Relaxed surfaces of MnTiSiO5 (C2/c)

Miller indices refer to the conventional cell with roughly a = 6.5 Å, b = 8.6 Å, c = 7.0 Å, beta = 114.5°. A slab's termination, or an adsorbate's site, needn't be the most stable one. Unless it was free, the lattice is the bulk crystal's, which may come from another functional.

A (100) slab (8 Mn, 40 O, 8 Si and 8 Ti atoms), relaxed in r2SCAN+U with the first 28 atoms held:
64
Lattice="7.0464 0 0 0 8.4416 0 0 0 25.7029" pbc="T T F"
O 1.599 1.789 10.708
O 5.123 6.652 10.708
Ti 2.203 0 11.373
Ti 5.726 0 11.373
O 3.964 0.708 11.373
Si 0.441 2.725 11.373
Mn 3.964 2.777 11.373
Mn 0.441 5.665 11.373
Si 3.964 5.716 11.373
O 0.441 7.734 11.373
O 6.33 1.789 12.038
O 2.806 6.652 12.038
O 1.121 3.749 12.439
O 4.644 4.693 12.439
O 1.965 0.472 13.264
O 5.488 7.97 13.264
O 3.802 2.431 13.665
O 0.279 6.01 13.665
Mn 6.167 1.444 14.33
Si 2.644 1.496 14.33
O 6.167 3.513 14.33
Ti 0.882 4.221 14.33
Ti 4.406 4.221 14.33
O 2.644 4.928 14.33
Si 6.167 6.946 14.33
Mn 2.644 6.998 14.33
O 1.486 2.431 14.995
O 5.009 6.01 14.995
O 4.84 0.168 7.402
O 1.314 8.269 7.403
O 6.473 2.422 7.839
O 2.949 6.018 7.841
O 1.755 3.614 8.026
O 5.279 4.825 8.025
Si 5.278 1.385 8.322
Mn 1.955 1.461 8.341
Mn 5.477 6.976 8.342
Si 1.753 7.054 8.325
Ti 7.002 4.078 8.424
Ti 3.479 4.36 8.423
O 3.992 2.38 8.711
O 0.469 6.058 8.716
O 5.952 0.659 9.629
O 2.43 7.783 9.629
O 6.865 3.806 10.281
O 3.343 4.634 10.28
O 3.265 0.414 15.422
O 6.79 8.027 15.422
O 4.179 3.562 16.074
O 0.656 4.88 16.074
O 6.14 1.837 16.987
O 2.617 6.601 16.992
Ti 3.13 0.139 17.28
Ti 6.653 8.299 17.279
Mn 1.131 2.755 17.361
Si 4.855 2.833 17.378
Si 1.331 5.606 17.381
Mn 4.654 5.682 17.362
O 1.33 0.604 17.678
O 4.853 7.834 17.677
O 3.66 1.797 17.862
O 0.136 6.642 17.864
O 5.295 4.048 18.3
O 1.768 4.389 18.301

A (111) slab (8 Mn, 40 O, 8 Si and 8 Ti atoms), relaxed in r2SCAN+U with the first 26 atoms held:
64
Lattice="5.32 0 0 -0.3714 9.8196 0 0 0 28.8563" pbc="T T F"
O 4.833 1.428 12.024
Si 4.199 7.647 12.284
O 2.149 1.44 12.369
O 0.835 3.765 12.434
Ti 2.474 4.91 12.529
O 4.114 6.055 12.625
O 2.799 8.379 12.69
Si 0.749 2.172 12.775
O 0.115 8.392 13.035
O 1.476 6.069 13.653
Mn 3.737 0.821 13.947
O 3.21 3.962 14.084
Ti 1.6 7.879 14.213
O 0.361 1.975 14.342
Mn -0.166 5.117 14.479
O 1.724 9.689 14.772
O 3.084 7.365 15.391
Si 2.822 3.766 15.651
O 0.4 7.378 15.736
O 4.406 9.703 15.801
Ti 1.097 1.028 15.896
O 2.737 2.173 15.992
O 1.422 4.498 16.057
Si 4.321 8.11 16.142
O 4.058 4.51 16.402
O 0.098 2.187 17.02
O 1.002 2.278 7.302
Mn 2.219 3.671 7.905
O 0.187 0.044 8.678
Si 0.521 1.652 8.682
O 0.943 5.245 8.726
O 3.434 4.973 8.82
O 2.627 7.465 8.773
O 4.486 2.362 9.309
Si 2.255 5.966 9.345
Ti 3.787 8.76 9.338
O 1.686 2.158 9.76
Mn 4.978 4.464 10.063
O 3.091 0.015 10.224
O 4.681 7.947 10.735
Ti 3.303 2.016 10.764
O 2.063 5.997 10.965
O 3.448 3.706 11.346
Mn 1.195 9.271 11.444
Mn 1.909 6.715 17.354
O 1.986 0.25 17.476
Ti 0.334 3.932 17.612
O 3.867 7.783 17.702
Mn 3.64 1.576 17.867
O 1.992 3.38 18.428
O 0.43 5.622 18.435
O 0.998 7.975 18.894
Si 1.05 9.584 18.91
O 5.239 0.399 19.148
Ti 4.602 6.921 19.191
O 4.441 3.282 19.266
O 3.238 5.633 19.359
Si 2.973 4.027 19.597
O 2.454 0.395 20.016
O 4.253 7.985 20.675
Ti 3.817 9.764 20.663
Mn 0.639 2.53 20.791
O 2.268 3.614 20.964
O 4.92 1.083 21.726

A (11-1) slab (6 Mn, 30 O, 6 Si and 6 Ti atoms), relaxed in r2SCAN+U with the first 19 atoms held:
48
Lattice="5.32 0 0 2.1936 7.0407 0 0 0 29.1969" pbc="T T F"
Mn 0.205 0.491 12.046
O 6.038 4.194 12.455
O 3.4 5.181 12.742
O 5.775 6.817 13.035
O 1.793 1.82 13.099
O 4.429 2.153 13.188
Si 3.193 1.218 13.681
Ti 5.914 3.13 14.023
Si 3.314 5.042 14.365
O 2.078 4.107 14.858
O 4.714 4.44 14.946
O 2.926 6.484 15.011
O 3.108 1.078 15.304
O 5.789 2.066 15.59
Mn 6.302 5.769 16
Ti 1.468 0.653 16.371
Mn 4.148 2.578 16.742
O 4.66 6.28 17.151
O 2.204 1.863 17.731
O 4.696 3.404 7.886
Mn 3.891 5.194 7.961
O 5.325 6.711 8.415
O 0.48 0.192 8.486
O 1.991 4.768 8.685
Si 6.786 6.254 9.015
Ti 1.971 0.951 9.431
Si 4.717 3.017 9.42
O 3.436 2.087 9.864
O 0.787 2.404 10.042
O 4.382 4.413 10.289
O 6.642 6.222 10.665
Mn 2.221 3.938 10.772
O 1.833 0.014 10.896
Ti 5.053 5.531 11.755
O 5.112 0.379 17.497
O 5.584 3.796 17.859
O 2.931 4.347 17.939
Si 1.752 3.311 18.307
Ti 4.466 5.24 18.855
Si 4.991 0.071 19.092
O 6.079 6.013 19.458
O 3.361 6.743 19.644
O 4.405 1.394 19.924
O 1.692 2.978 19.906
O 4.42 4.259 20.46
Mn 2.382 1.071 20.65
Ti 5.414 2.746 20.82
O 0.958 1.852 22.034
